Relaxed structures from a DFT study of an O vacancy near the interface of Al2SiO5 on GaN(0001)

They can include metastable forms and reference structures, such as a clean host or a free molecule. Learned potentials proposed many of the starting structures, and made any amorphous part.

A reaction's end (Al30Ga75H5N75O75Si15, charge +1), relaxed in r2SCAN:
275
Lattice="11.4785 0 0 -0.4415 11.47 0 0.5053 -0.5656 23.5528" pbc="T T T"
N 3.587 0.927 0.038
N 7.237 8.607 0.047
N 0.994 10.138 0.041
N 0.471 1.663 0.067
N 2.7 3.963 0.091
N 8.077 5.553 0.074
N 10.28 7.846 0.064
N 9.381 10.873 0.083
Ga 8.457 0.724 0.509
Ga 5.385 1.496 0.504
Ga 7.575 3.738 0.563
Ga 4.511 4.518 0.59
Ga 1.423 5.295 0.646
Ga 9.873 6.01 0.629
Ga 6.697 6.827 0.635
Ga 3.64 7.533 0.558
Ga 5.85 9.835 0.578
Ga 2.813 10.562 0.609
Ga 2.245 2.195 0.707
Ga 10.689 2.999 0.67
Ga 0.584 8.332 0.662
Ga 8.937 9.083 0.733
Ga -0.332 11.38 0.73
N 8.471 0.694 2.487
N 5.401 1.452 2.483
N 7.601 3.745 2.523
N 3.621 7.563 2.544
N 5.85 9.888 2.539
N 2.295 2.197 2.629
N 10.691 2.982 2.608
N 4.516 4.501 2.557
N 1.43 5.296 2.593
N 9.828 6.042 2.581
N 6.726 6.813 2.588
N 0.565 8.337 2.594
N 8.949 9.105 2.647
N 2.759 10.624 2.566
N -0.345 11.384 2.646
Ga 6.717 0.196 3.187
Ga 3.651 0.932 3.212
Ga 8.91 2.472 3.193
Ga 5.838 3.233 3.179
Ga 2.758 4.002 3.212
Ga 11.145 4.77 3.233
Ga 8.048 5.529 3.198
Ga 4.951 6.289 3.188
Ga 1.886 7.066 3.243
Ga 10.277 7.82 3.243
Ga 7.158 8.597 3.218
Ga 4.083 9.346 3.189
Ga 1.005 10.12 3.247
Ga 9.35 10.905 3.239
Ga 0.53 1.705 3.27
N 8.924 2.473 5.148
N 5.843 3.238 5.137
N 4.953 6.292 5.145
N 6.724 0.197 5.151
N 3.642 0.943 5.173
N 0.538 1.706 5.215
N 2.754 3.997 5.171
N 11.147 4.764 5.179
N 8.053 5.529 5.153
N 1.874 7.069 5.187
N 10.273 7.836 5.189
N 7.159 8.601 5.17
N 4.077 9.359 5.152
N 0.992 10.131 5.194
N 9.363 10.906 5.185
Ga 11.575 -0.082 5.841
Ga 8.484 0.707 5.824
Ga 5.401 1.473 5.812
Ga 2.314 2.217 5.822
Ga 10.68 2.985 5.816
Ga 7.602 3.745 5.796
Ga 4.525 4.511 5.798
Ga 1.437 5.278 5.806
Ga 9.819 6.043 5.795
Ga 6.716 6.803 5.782
Ga 3.651 7.573 5.8
Ga 0.562 8.35 5.832
Ga 8.93 9.111 5.8
Ga 5.834 9.88 5.799
Ga 2.761 10.63 5.827
N 7.608 3.747 7.746
N 9.835 6.048 7.739
N 6.712 6.803 7.731
N 3.652 7.573 7.746
N 11.567 -0.086 7.81
N 8.494 0.713 7.782
N 5.394 1.49 7.769
N 2.303 2.213 7.793
N 10.681 2.987 7.773
N 4.526 4.509 7.757
N 1.444 5.282 7.757
N 0.579 8.368 7.787
N 8.938 9.11 7.753
N 5.829 9.885 7.757
N 2.753 10.632 7.795
Ga 7.163 8.588 8.35
Ga 6.716 0.21 8.373
Ga 3.647 0.941 8.419
Ga 0.517 1.709 8.399
Ga 2.767 4.01 8.393
Ga 11.156 4.769 8.366
Ga 8.054 5.533 8.361
Ga 4.951 6.29 8.402
Ga 1.9 7.068 8.39
Ga 10.281 7.839 8.36
Ga 4.071 9.337 8.423
Ga 9.344 10.885 8.434
Ga 8.913 2.506 8.46
Ga 5.865 3.271 8.454
Ga 0.995 10.149 8.471
N 6.7 0.231 10.318
N 11.177 4.767 10.332
N 8.08 5.572 10.273
N 1.916 7.067 10.33
N 10.328 7.84 10.3
N 7.151 8.59 10.288
N 3.638 0.938 10.396
N 0.497 1.703 10.372
N 8.921 2.516 10.431
N 5.87 3.287 10.418
N 2.752 4.008 10.365
N 4.938 6.269 10.366
N 4.066 9.311 10.382
N 9.302 10.873 10.421
N 0.987 10.183 10.5
Ga 9.837 6.065 10.823
Ga 5.404 1.504 10.95
Ga 2.277 2.217 10.88
Ga 1.455 5.309 10.933
Ga 6.719 6.797 10.857
Ga 0.599 8.332 10.937
Ga 5.845 9.881 10.861
Ga 11.486 -0.058 11.03
Ga 8.432 0.741 10.985
Ga 10.682 3.014 10.975
Ga 4.517 4.507 11.036
Ga 8.916 9.027 10.991
Ga 3.658 7.534 11.118
Ga 2.822 10.614 11.104
Ga 7.635 3.86 11.345
H 9.021 8.664 12.475
O 5.975 10.182 12.634
O 9.869 5.798 12.729
O 6.804 6.56 12.692
O 2.171 2.109 12.757
O 0.998 8.163 12.758
O 11.071 0.365 12.914
O 8.253 0.899 12.917
O 5.332 1.642 12.878
O 11.064 3.179 12.909
O 4.16 4.124 12.917
O 1.258 5.443 12.858
O 3.623 7.112 12.918
O 3.31 10.495 12.886
Al 8.208 5.58 13.347
Al 11.195 4.866 13.423
Al 0.564 1.79 13.523
Al 3.77 2.249 13.604
Al 6.764 1.255 13.817
Al 2.193 6.668 13.776
Al 9.546 0.084 13.886
Si 6.481 9.94 14.087
O 8.136 9.993 14.056
Si 0.57 8.796 14.177
Si 4.284 4.74 14.438
Al 6.334 7.029 14.353
Si 2.852 10.816 14.372
O 10.511 8.893 14.465
O 1.345 10.177 14.457
O 8.143 6.994 14.634
O 3.356 0.916 14.686
O 8.595 4.437 14.819
O 5.582 5.55 14.848
O 5.954 8.637 14.832
H 7.986 3.565 14.858
Al 8.884 8.57 14.887
O 6.47 -0.181 14.968
O 7.128 2.482 15.028
O 4.075 3.238 15.135
O 2.972 5.514 15.093
O 1.149 7.507 15.08
O 0.681 1.692 15.209
O 11.086 5.242 15.207
O 9.602 0.686 15.469
O 3.604 10.306 15.816
Si 9.7 4.741 15.997
Al 0.102 6.729 16.422
O 8.688 9.203 16.443
Al 5.615 -0.378 16.618
Al 1.054 0.773 16.563
Si 6.653 2.438 16.581
O 5.302 1.497 16.724
Al 3.555 2.4 16.725
O 10.047 3.322 16.725
O 1.787 3.484 16.894
O 9.606 6.082 16.913
O 0.764 10.533 16.859
Al 9.472 1.291 17.036
Al 2.798 5.039 16.951
O 6.604 3.895 17.189
O 2.67 0.954 17.308
O 1.454 6.143 17.402
O 11.15 8.103 17.41
Al 2.665 10.618 17.391
O 7.734 1.568 17.486
Al 11.689 3.208 17.574
O 4.008 3.86 17.736
O 3.875 6.586 17.671
O 6.694 6.749 17.662
O 6.529 10.168 17.655
O 11.284 1.362 17.841
Si 8.137 9.692 17.822
Si 0.387 9.389 17.966
O 9.352 -0.291 18.239
Al 8.387 6.712 18.236
O 2.029 9.029 18.176
O 4.225 10.824 18.19
Al 2.399 7.293 18.447
Si 5.317 6.895 18.48
Al 5.556 4.083 18.592
O 8.362 8.435 18.825
O 11.269 4.11 18.985
O 4.998 8.32 19.182
Al 5.455 10.068 19.192
O 11.226 10.172 19.187
Al 10.746 0.136 19.266
O 9.159 2.52 19.338
O 8.803 5.285 19.256
Al 7.536 1.718 19.387
O 5.386 5.595 19.523
O 6.189 2.799 19.599
Si 9.764 4.059 19.594
O 7.096 0.055 19.939
O 2.057 6.943 20.05
O 10.679 0.896 20.902
O 5.348 10.01 21.059
O 10.163 3.769 21.213
O 1.727 -0.383 21.287
O 7.682 1.987 21.306
O 1.416 2.566 21.313
O 2.33 4.723 21.32
O 9.383 7.299 21.289
O 6.346 7.506 21.338
O 8.045 9.85 21.334
O 4.616 2.608 21.405
O 0.234 8.632 21.448
O 2.924 9.039 21.357
Si 6.242 2.933 21.527
O 6.688 4.477 21.472
Al 5.67 5.882 21.512
O 0.261 6.004 21.465
Si 2.427 6.351 21.501
O 4.055 6.688 21.487
Si 6.752 10.785 21.474
Al 9.449 2.131 21.564
Al 0.468 4.227 21.622
Al 4.601 8.446 21.575
Al 7.928 8.134 21.703
Al 0.835 0.987 21.767
Al 3.056 3.199 21.8
Si 1.514 9.585 21.82
Si 10.866 7.304 21.859
H 4.04 0.363 22.57
H 8.545 5.006 22.607
H 9.892 10.228 22.617
N 7.176 -0.34 23.242
N 9.469 1.935 23.441
N 6.323 2.692 23.409
N 2.317 6.522 23.371
N 11.688 4.167 23.532
N 5.477 5.718 23.526
N 4.628 8.742 23.51

A reaction's end (Al30Ga75H5N75O75Si15, charge +1), relaxed in r2SCAN:
275
Lattice="11.4785 0 0 -0.4415 11.47 0 0.5053 -0.5656 23.5528" pbc="T T T"
N 3.588 0.917 0.03
N 7.235 8.604 0.038
N 0.991 10.128 0.041
N 0.471 1.658 0.068
N 2.7 3.957 0.082
N 8.077 5.546 0.073
N 10.279 7.838 0.063
N 9.379 10.865 0.08
Ga 8.455 0.713 0.508
Ga 5.385 1.493 0.493
Ga 3.639 7.523 0.548
Ga 7.568 3.733 0.56
Ga 4.514 4.509 0.574
Ga 1.42 5.287 0.634
Ga 9.873 6.001 0.62
Ga 6.697 6.823 0.623
Ga 5.846 9.826 0.568
Ga 2.814 10.549 0.596
Ga 2.248 2.188 0.693
Ga 10.693 2.994 0.669
Ga 0.582 8.323 0.659
Ga 8.934 9.073 0.725
Ga -0.332 11.372 0.723
N 8.473 0.679 2.487
N 5.401 1.44 2.477
N 7.6 3.736 2.523
N 4.516 4.493 2.549
N 3.621 7.551 2.54
N 5.85 9.872 2.534
N 2.297 2.186 2.618
N 10.694 2.973 2.608
N 1.429 5.287 2.586
N 9.827 6.031 2.576
N 6.726 6.803 2.581
N 0.563 8.323 2.594
N 8.948 9.09 2.644
N 2.76 10.609 2.558
N -0.343 11.37 2.64
Ga 6.716 0.179 3.174
Ga 3.65 0.917 3.195
Ga 8.911 2.46 3.179
Ga 5.835 3.222 3.166
Ga 2.758 3.992 3.196
Ga 11.145 4.762 3.225
Ga 8.046 5.521 3.19
Ga 4.953 6.28 3.179
Ga 1.888 7.054 3.236
Ga 10.275 7.807 3.24
Ga 7.157 8.582 3.213
Ga 4.084 9.331 3.181
Ga 1.007 10.106 3.238
Ga 9.352 10.888 3.229
Ga 0.534 1.692 3.255
N 6.727 0.174 5.14
N 8.928 2.457 5.136
N 5.838 3.225 5.126
N 8.05 5.518 5.15
N 4.958 6.285 5.144
N 4.081 9.341 5.148
N 3.639 0.923 5.157
N 0.544 1.688 5.203
N 2.752 3.985 5.158
N 11.146 4.755 5.174
N 1.878 7.056 5.185
N 10.271 7.817 5.192
N 7.161 8.579 5.17
N 0.996 10.111 5.188
N 9.37 10.881 5.177
Ga 11.581 -0.1 5.825
Ga 8.491 0.684 5.797
Ga 5.399 1.451 5.779
Ga 2.32 2.203 5.804
Ga 10.69 2.97 5.79
Ga 7.602 3.73 5.771
Ga 4.521 4.505 5.779
Ga 1.439 5.266 5.794
Ga 9.812 6.025 5.794
Ga 6.718 6.787 5.795
Ga 3.653 7.559 5.804
Ga 0.562 8.332 5.827
Ga 8.926 9.091 5.799
Ga 5.838 9.856 5.794
Ga 2.766 10.609 5.815
N 5.391 1.461 7.73
N 10.701 2.97 7.747
N 7.606 3.72 7.721
N 4.516 4.513 7.737
N 1.444 5.274 7.747
N 9.817 6.022 7.749
N 11.578 -0.108 7.797
N 8.511 0.682 7.752
N 2.315 2.199 7.778
N 6.719 6.779 7.762
N 3.655 7.559 7.759
N 0.571 8.347 7.786
N 8.928 9.086 7.759
N 5.84 9.856 7.756
N 2.763 10.604 7.784
Ga 6.725 0.192 8.33
Ga 11.162 4.754 8.345
Ga 3.65 0.915 8.396
Ga 0.533 1.688 8.375
Ga 8.931 2.477 8.391
Ga 5.841 3.249 8.383
Ga 2.765 4.002 8.379
Ga 8.044 5.487 8.374
Ga 4.951 6.278 8.424
Ga 1.897 7.055 8.392
Ga 10.271 7.815 8.353
Ga 7.161 8.567 8.387
Ga 4.086 9.323 8.434
Ga 9.361 10.857 8.416
Ga 1.007 10.127 8.458
N 6.725 0.233 10.257
N 8.963 2.475 10.348
N 5.816 3.27 10.316
N 11.183 4.754 10.31
N 8.063 5.468 10.324
N 1.899 7.062 10.338
N 10.297 7.804 10.293
N 7.148 8.552 10.35
N 3.641 0.903 10.372
N 0.524 1.68 10.353
N 2.744 4.008 10.352
N 4.941 6.268 10.408
N 4.096 9.3 10.397
N 9.336 10.835 10.42
N 1.005 10.158 10.481
Ga 9.832 6.023 10.816
Ga 8.464 0.696 10.903
Ga 5.4 1.477 10.903
Ga 2.308 2.206 10.858
Ga 10.716 2.998 10.909
Ga 1.448 5.303 10.948
Ga 6.733 6.742 10.913
Ga 0.568 8.322 10.921
Ga 5.86 9.899 10.92
Ga 11.525 -0.078 11.02
Ga 4.502 4.496 11.029
Ga 8.921 9.001 11.016
Ga 3.635 7.538 11.137
Ga 2.837 10.59 11.114
Ga 7.577 3.716 11.189
H 9.041 8.646 12.513
O 6.134 10.533 12.585
O 2.238 2.155 12.728
O 9.882 5.777 12.711
O 5.399 1.805 12.781
O 6.904 6.375 12.751
O 0.775 8.217 12.764
O 11.206 0.334 12.923
O 8.49 1.173 12.881
H 9.212 1.83 12.925
O 11.038 3.129 12.88
O 4.17 4.211 12.921
O 1.197 5.446 12.861
O 3.48 7.169 12.935
O 3.372 10.425 12.88
Al 7.031 2.326 13.312
Al 0.656 1.808 13.496
Al 11.168 4.809 13.472
Al 3.847 2.281 13.601
Al 8.37 5.784 13.589
Al 2.073 6.688 13.817
O 8.136 10.114 14.067
Si 6.459 10.164 14.085
Al 10.035 -0.311 14.163
Si 0.492 8.929 14.175
Al 6.292 7.074 14.309
O 1.381 10.235 14.414
Si 2.924 10.815 14.364
Si 4.216 4.812 14.455
O 5.919 8.707 14.506
O 10.434 9.389 14.456
O 3.465 0.914 14.616
O 8.132 7.159 14.707
O 8.716 4.537 14.76
O 5.476 5.672 14.89
O 7.064 2.481 14.991
Al 8.814 8.727 14.954
O 4.029 3.297 15.132
O 2.881 5.564 15.104
O 0.928 7.582 15.066
O 6.477 -0.248 15.189
O 0.816 1.761 15.171
O 11.169 5.199 15.252
O 9.956 0.58 15.607
O 3.562 10.294 15.838
Si 9.718 4.712 15.972
Al 0.982 0.786 16.536
Si 6.636 2.448 16.507
Al 11.512 6.716 16.494
O 8.68 9.315 16.511
Al 5.591 -0.334 16.668
Al 3.548 2.426 16.744
O 10.062 3.298 16.732
O 5.258 1.552 16.79
O 0.71 10.538 16.828
O 1.776 3.527 16.943
O 9.652 6.067 16.918
Al 2.772 5.07 16.988
Al 9.481 1.355 17.052
O 6.606 3.893 17.181
O 2.626 0.966 17.26
O 7.725 1.563 17.427
O 1.445 6.205 17.418
O 11.091 8.134 17.425
Al 2.626 10.646 17.375
Al 11.694 3.225 17.622
O 3.997 3.896 17.747
O 3.866 6.61 17.681
O 6.687 6.799 17.688
O 6.51 10.134 17.783
O 11.308 1.395 17.887
Si 8.12 9.727 17.922
Si 0.35 9.416 17.964
Al 8.39 6.716 18.246
O 1.99 9.059 18.175
O 4.177 10.832 18.214
O 9.313 -0.247 18.334
Si 5.304 6.903 18.504
Al 2.403 7.341 18.463
Al 5.565 4.08 18.57
O 8.401 8.425 18.855
O 11.261 4.144 19.016
O 4.932 8.308 19.245
Al 5.393 10.07 19.227
O 11.221 10.211 19.193
Al 10.747 0.178 19.281
Al 7.542 1.714 19.345
O 9.162 2.526 19.277
O 8.786 5.288 19.259
O 5.391 5.59 19.523
O 6.211 2.816 19.608
Si 9.743 4.059 19.593
O 7.037 0.097 19.974
O 2.05 6.951 20.057
O 10.68 0.912 20.925
O 5.332 10.01 21.084
O 10.142 3.758 21.212
O 1.73 -0.386 21.296
O 7.71 2.009 21.296
O 1.419 2.562 21.305
O 2.319 4.721 21.312
O 9.376 7.298 21.295
O 6.344 7.5 21.333
O 8.026 9.859 21.32
O 4.623 2.629 21.394
O 0.226 8.632 21.447
O 2.919 9.028 21.361
Si 6.258 2.94 21.489
O 6.707 4.484 21.48
Al 5.673 5.873 21.5
O 0.248 5.998 21.462
Si 2.426 6.347 21.498
O 4.054 6.669 21.49
Si 6.736 10.797 21.474
Al 9.452 2.126 21.597
Al 0.459 4.222 21.599
Al 4.599 8.428 21.551
Al 7.923 8.141 21.687
Al 0.84 0.987 21.769
Al 3.058 3.202 21.786
Si 1.51 9.579 21.818
Si 10.861 7.301 21.856
H 4.041 0.349 22.562
H 8.538 4.996 22.605
H 9.891 10.222 22.613
N 7.175 -0.344 23.247
N 6.325 2.684 23.399
N 2.313 6.514 23.369
N 9.468 1.927 23.463
N 11.685 4.158 23.521
N 5.477 5.711 23.522
N 4.626 8.729 23.503

A reaction's end (Al30Ga75H5N75O75Si15, charge +1), relaxed in r2SCAN:
275
Lattice="11.4785 0 0 -0.4415 11.47 0 0.5053 -0.5656 23.5528" pbc="T T T"
N 3.594 0.916 0.025
N 10.289 7.835 0.048
N 7.25 8.608 0.043
N 1.001 10.126 0.031
N 0.48 1.654 0.055
N 2.711 3.955 0.073
N 8.083 5.546 0.065
N 9.388 10.865 0.071
Ga 8.463 0.713 0.503
Ga 5.39 1.494 0.49
Ga 7.576 3.729 0.557
Ga 4.523 4.506 0.574
Ga 1.431 5.286 0.625
Ga 9.883 5.999 0.614
Ga 6.716 6.826 0.639
Ga 3.646 7.527 0.567
Ga 0.594 8.318 0.647
Ga 5.858 9.829 0.576
Ga 2.818 10.553 0.604
Ga 2.255 2.186 0.691
Ga 10.701 2.991 0.661
Ga 8.952 9.074 0.728
Ga -0.324 11.371 0.719
N 8.476 0.675 2.479
N 5.404 1.436 2.47
N 7.604 3.729 2.517
N 4.521 4.488 2.544
N 3.624 7.548 2.543
N 5.854 9.869 2.534
N 2.3 2.182 2.614
N 10.697 2.967 2.599
N 1.433 5.283 2.575
N 9.833 6.026 2.567
N 6.733 6.8 2.586
N 0.569 8.318 2.581
N 8.956 9.087 2.643
N 2.763 10.607 2.559
N -0.34 11.366 2.635
Ga 6.72 0.178 3.177
Ga 3.653 0.916 3.202
Ga 8.916 2.453 3.182
Ga 5.839 3.215 3.169
Ga 2.76 3.987 3.195
Ga 11.149 4.755 3.223
Ga 8.055 5.512 3.191
Ga 4.958 6.273 3.183
Ga 1.887 7.048 3.239
Ga 10.282 7.801 3.238
Ga 7.165 8.582 3.219
Ga 4.086 9.331 3.187
Ga 1.007 10.101 3.24
Ga 9.356 10.887 3.234
Ga 0.536 1.688 3.257
N 6.725 0.166 5.137
N 8.928 2.441 5.138
N 5.837 3.21 5.126
N 8.056 5.505 5.145
N 4.957 6.274 5.14
N 4.077 9.336 5.147
N 3.639 0.917 5.162
N 0.541 1.68 5.201
N 2.748 3.977 5.153
N 11.146 4.745 5.169
N 1.873 7.047 5.184
N 10.274 7.808 5.185
N 7.161 8.574 5.171
N 0.99 10.105 5.187
N 9.366 10.878 5.18
Ga 11.576 -0.104 5.837
Ga 8.48 0.672 5.818
Ga 5.401 1.436 5.798
Ga 2.315 2.196 5.811
Ga 10.687 2.961 5.8
Ga 7.603 3.716 5.771
Ga 4.518 4.49 5.777
Ga 1.435 5.255 5.801
Ga 9.818 6.018 5.798
Ga 6.721 6.775 5.785
Ga 3.65 7.552 5.799
Ga 0.559 8.326 5.835
Ga 8.933 9.084 5.8
Ga 5.833 9.853 5.798
Ga 2.758 10.604 5.823
N 7.602 3.701 7.714
N 4.509 4.489 7.728
N 9.823 6.015 7.749
N 6.722 6.76 7.743
N 3.648 7.548 7.746
N 11.566 -0.111 7.805
N 8.483 0.661 7.776
N 5.392 1.433 7.751
N 2.301 2.191 7.779
N 10.691 2.96 7.752
N 1.436 5.257 7.752
N 0.567 8.341 7.791
N 8.938 9.076 7.751
N 5.825 9.844 7.753
N 2.745 10.597 7.788
Ga 6.708 0.156 8.397
Ga 3.635 0.91 8.403
Ga 0.521 1.682 8.4
Ga 8.922 2.459 8.407
Ga 5.84 3.229 8.386
Ga 2.759 3.986 8.39
Ga 11.153 4.74 8.369
Ga 8.052 5.465 8.359
Ga 4.946 6.261 8.388
Ga 1.892 7.042 8.389
Ga 10.273 7.806 8.374
Ga 7.162 8.56 8.351
Ga 4.068 9.314 8.435
Ga 9.349 10.846 8.434
Ga 0.989 10.123 8.478
N 8.946 2.456 10.348
N 5.81 3.24 10.312
N 11.166 4.742 10.337
N 8.07 5.441 10.304
N 1.904 7.042 10.325
N 10.307 7.796 10.322
N 7.154 8.54 10.285
N 6.688 0.16 10.361
N 3.612 0.905 10.366
N 0.503 1.678 10.373
N 2.742 3.995 10.366
N 4.949 6.249 10.359
N 4.058 9.293 10.389
N 9.309 10.821 10.42
N 0.973 10.157 10.507
Ga 9.816 6.017 10.838
Ga 6.745 6.74 10.786
Ga 5.367 1.46 10.924
Ga 2.282 2.197 10.89
Ga 0.591 8.306 10.945
Ga 8.448 0.694 10.953
Ga 10.68 2.982 10.964
Ga 4.513 4.485 11.008
Ga 1.443 5.29 10.95
Ga 8.904 8.991 11.018
Ga 5.837 9.816 10.964
Ga 11.476 -0.075 11.06
Ga 3.651 7.518 11.104
Ga 2.811 10.597 11.11
Ga 7.573 3.687 11.213
H 8.939 8.614 12.509
O 6.909 6.342 12.647
O 9.811 5.816 12.749
O 5.922 9.652 12.745
O 8.277 0.994 12.832
O 5.367 1.777 12.796
O 2.212 2.158 12.768
O 1.028 8.187 12.767
O 11.045 0.401 12.914
O 11.057 3.19 12.894
O 4.264 4.246 12.922
O 1.212 5.469 12.864
O 3.604 7.079 12.883
O 3.345 10.646 12.88
H 6.082 6.485 13.14
Al 7.055 2.236 13.29
Al 11.159 4.868 13.446
Al 0.58 1.807 13.513
Al 3.844 2.312 13.614
Al 8.306 5.879 13.673
Al 2.167 6.709 13.76
Al 9.459 0.2 13.904
O 8.082 10.103 14.081
Si 0.596 8.87 14.172
Si 6.396 9.93 14.222
Si 4.338 4.86 14.448
O 10.527 8.952 14.419
O 1.348 10.275 14.388
Si 2.871 10.913 14.378
O 3.398 1.016 14.732
O 8.642 4.612 14.824
O 8.137 7.203 14.843
O 5.623 5.739 14.866
Al 8.915 8.804 14.937
O 6.36 -0.244 15.034
O 7.076 2.487 14.968
O 4.131 3.344 15.129
O 2.995 5.586 15.09
O 1.158 7.581 15.091
O 0.715 1.723 15.193
O 11.15 5.268 15.23
O 6.016 8.675 15.183
O 9.676 0.74 15.495
Al 6.486 7.09 15.603
O 3.522 10.331 15.82
Si 9.716 4.76 15.97
Al 0.119 6.75 16.414
Al 1.016 0.772 16.541
Si 6.634 2.463 16.474
O 8.81 9.358 16.525
Al 5.593 -0.342 16.596
Al 3.568 2.384 16.675
O 10.069 3.347 16.717
O 5.272 1.545 16.764
O 1.783 3.505 16.847
O 0.724 10.525 16.827
Al 2.781 5.029 16.915
O 9.657 6.096 16.932
Al 9.458 1.44 17.013
O 6.577 3.921 17.135
O 2.629 0.965 17.307
O 7.711 1.612 17.436
O 1.471 6.157 17.389
O 6.665 6.855 17.398
Al 2.641 10.645 17.387
O 11.154 8.091 17.452
Al 11.71 3.227 17.562
O 3.888 6.647 17.632
O 3.979 3.881 17.736
O 6.548 10.194 17.718
O 11.289 1.394 17.837
Si 8.145 9.771 17.884
Si 0.367 9.411 17.966
Al 8.51 6.733 18.236
O 2.01 9.058 18.19
O 4.21 10.825 18.178
O 9.301 -0.22 18.345
Si 5.314 6.935 18.426
Al 2.385 7.318 18.423
Al 5.554 4.065 18.541
O 8.323 8.414 18.803
O 11.284 4.13 18.98
O 8.806 5.3 19.248
O 5.075 8.338 19.154
Al 5.449 10.112 19.191
O 11.206 10.212 19.176
Al 10.75 0.197 19.252
Al 7.547 1.724 19.326
O 9.171 2.539 19.252
O 5.55 5.642 19.389
O 6.212 2.823 19.59
Si 9.771 4.058 19.568
O 7.035 0.101 19.963
O 2.075 6.929 20.026
O 10.694 0.92 20.905
O 5.334 10.007 21.061
O 10.159 3.759 21.188
O 1.749 -0.393 21.282
O 7.719 2.022 21.273
O 1.43 2.561 21.298
O 2.336 4.719 21.304
O 9.386 7.32 21.269
O 8.03 9.865 21.305
O 4.628 2.612 21.381
O 0.246 5.994 21.436
O 4.089 6.66 21.433
O 6.355 7.52 21.352
O 0.243 8.626 21.43
O 2.929 8.997 21.357
Si 6.258 2.939 21.475
O 6.685 4.491 21.455
Si 2.457 6.346 21.476
Si 6.735 10.797 21.467
Al 9.464 2.129 21.584
Al 0.473 4.222 21.592
Al 5.705 5.899 21.563
Al 4.616 8.439 21.581
Al 7.937 8.155 21.7
Al 0.854 0.981 21.754
Al 3.067 3.195 21.779
Si 10.871 7.299 21.841
Si 1.524 9.572 21.81
H 4.046 0.348 22.557
H 8.547 4.998 22.598
H 9.903 10.221 22.605
N 7.179 -0.344 23.237
N 2.336 6.516 23.346
N 9.476 1.927 23.449
N 6.333 2.687 23.385
N 11.696 4.157 23.51
N 5.489 5.721 23.533
N 4.635 8.73 23.509
